Relaxed structures from a DFT study of chain-C6 adsorbed on Si-terminated tetragonal WSi2(112)

They can include metastable forms and reference structures, such as a clean host or a free molecule. Learned potentials proposed many of the starting structures, and made any amorphous part.

A slab (C6Si60W24), relaxed in rev-vdW-DF2 with the first 48 atoms held:
90
Lattice="12.8777 0 0 -3.2607 9.6582 0 0 0 22.5" pbc="T T F"
Si 3.079 3.092 6
Si 9.518 3.092 6
Si -0.154 6.311 6
Si 6.285 6.311 6
Si 3.051 9.531 6
Si 9.49 9.531 6
Si 5.51 2.3 6.67
Si 11.949 2.3 6.67
Si 2.276 5.519 6.67
Si 8.715 5.519 6.67
Si -0.957 8.739 6.67
Si 5.482 8.739 6.67
W 1.479 1.485 7.322
W 7.918 1.485 7.322
W 4.685 4.705 7.322
W 11.124 4.705 7.322
W 1.451 7.924 7.322
W 7.89 7.924 7.322
Si 3.887 0.671 7.973
Si 10.326 0.671 7.973
Si 0.654 3.89 7.973
Si 7.093 3.89 7.973
Si 3.86 7.109 7.973
Si 10.299 7.109 7.973
Si 3.085 3.098 8.643
Si 9.524 3.098 8.643
Si -0.148 6.317 8.643
Si 6.29 6.317 8.643
Si 3.057 9.537 8.643
Si 9.496 9.537 8.643
W 5.493 2.283 9.294
W 11.932 2.283 9.294
W 2.26 5.503 9.294
W 8.699 5.503 9.294
W -0.973 8.722 9.294
W 5.465 8.722 9.294
Si 1.462 1.468 9.946
Si 7.901 1.468 9.946
Si 4.668 4.688 9.946
Si 11.107 4.688 9.946
Si 1.435 7.907 9.946
Si 7.874 7.907 9.946
Si 3.893 0.676 10.616
Si 10.332 0.676 10.616
Si 0.66 3.896 10.616
Si 7.099 3.896 10.616
Si 3.866 7.115 10.616
Si 10.304 7.115 10.616
W 3.065 3.088 11.277
W 9.503 3.071 11.33
W -0.149 6.308 11.278
W 6.276 6.311 11.294
W 3.068 9.54 11.323
W 9.5 9.53 11.277
Si 5.502 2.288 11.896
Si 11.901 2.299 11.941
Si 2.257 5.497 11.868
Si 8.713 5.506 11.91
Si 5.484 8.688 11.925
Si -0.982 8.757 11.883
Si 7.934 7.912 12.503
Si 1.494 1.48 12.594
Si 4.614 4.682 12.614
Si 7.848 1.526 12.745
Si 1.384 7.858 12.652
Si 11.091 4.631 12.857
W 10.36 7.146 13.14
W 10.375 0.619 13.176
W 3.88 0.714 13.19
W 0.677 3.904 13.205
W 7.069 3.967 13.162
W 3.875 7.123 13.24
Si 2.992 3.053 13.915
Si -0.2 6.263 13.916
Si 2.805 9.371 13.882
Si 9.382 3.457 14.094
Si 6.004 6.002 14.158
Si 9.53 9.323 14.163
C 8.534 0.852 14.446
Si 5.306 2.72 14.381
Si 2.235 5.608 14.365
Si -0.787 8.64 14.385
Si -0.436 2.045 14.504
Si 8.651 5.906 14.473
Si 5.305 8.684 14.594
C 9.572 1.75 14.928
C 7.239 6.921 15.183
C 7.922 9.424 15.187
C 10.88 1.21 15.266
C 7.004 8.296 15.279

A slab (C6Si60W24), relaxed in rev-vdW-DF2 with the first 48 atoms held:
90
Lattice="12.8777 0 0 -3.2607 9.6582 0 0 0 22.5" pbc="T T F"
Si 3.079 3.092 6
Si 9.518 3.092 6
Si -0.154 6.311 6
Si 6.285 6.311 6
Si 3.051 9.531 6
Si 9.49 9.531 6
Si 5.51 2.3 6.67
Si 11.949 2.3 6.67
Si 2.276 5.519 6.67
Si 8.715 5.519 6.67
Si -0.957 8.739 6.67
Si 5.482 8.739 6.67
W 1.479 1.485 7.322
W 7.918 1.485 7.322
W 4.685 4.705 7.322
W 11.124 4.705 7.322
W 1.451 7.924 7.322
W 7.89 7.924 7.322
Si 3.887 0.671 7.973
Si 10.326 0.671 7.973
Si 0.654 3.89 7.973
Si 7.093 3.89 7.973
Si 3.86 7.109 7.973
Si 10.299 7.109 7.973
Si 3.085 3.098 8.643
Si 9.524 3.098 8.643
Si -0.148 6.317 8.643
Si 6.29 6.317 8.643
Si 3.057 9.537 8.643
Si 9.496 9.537 8.643
W 5.493 2.283 9.294
W 11.932 2.283 9.294
W 2.26 5.503 9.294
W 8.699 5.503 9.294
W -0.973 8.722 9.294
W 5.465 8.722 9.294
Si 1.462 1.468 9.946
Si 7.901 1.468 9.946
Si 4.668 4.688 9.946
Si 11.107 4.688 9.946
Si 1.435 7.907 9.946
Si 7.874 7.907 9.946
Si 3.893 0.676 10.616
Si 10.332 0.676 10.616
Si 0.66 3.896 10.616
Si 7.099 3.896 10.616
Si 3.866 7.115 10.616
Si 10.304 7.115 10.616
W 3.073 3.096 11.304
W 9.532 3.097 11.31
W -0.162 6.306 11.339
W 6.272 6.305 11.283
W 3.065 9.53 11.262
W 9.483 9.53 11.303
Si 5.494 2.328 11.886
Si 11.94 2.254 11.918
Si 2.259 5.492 11.944
Si 8.709 5.507 11.879
Si -0.975 8.73 11.91
Si 5.474 8.716 11.865
Si 1.513 1.484 12.514
Si 1.48 7.93 12.605
Si 7.821 7.898 12.63
Si 7.848 1.43 12.664
Si 11.033 4.729 12.717
Si 4.604 4.655 12.835
W 3.95 0.67 13.123
W 10.354 0.675 13.237
W 0.643 3.875 13.168
W 7.114 3.922 13.182
W 3.887 7.138 13.206
W 10.308 7.189 13.175
Si 9.308 2.937 13.881
Si 6.185 6.268 13.921
Si 2.99 9.517 13.899
Si 3.165 2.889 14.078
Si -0.245 6.609 14.131
Si 9.243 9.23 14.156
Si 8.5 5.933 14.345
Si 5.548 2.369 14.409
C -1.231 4 14.447
Si 5.368 8.918 14.356
Si 2.125 5.952 14.523
Si -1.01 9.105 14.453
Si 11.798 2.192 14.585
C -0.232 4.895 14.964
C 0.881 0.526 15.136
C 1.579 3.072 15.129
C 0.668 1.911 15.213
C 1.148 4.462 15.261
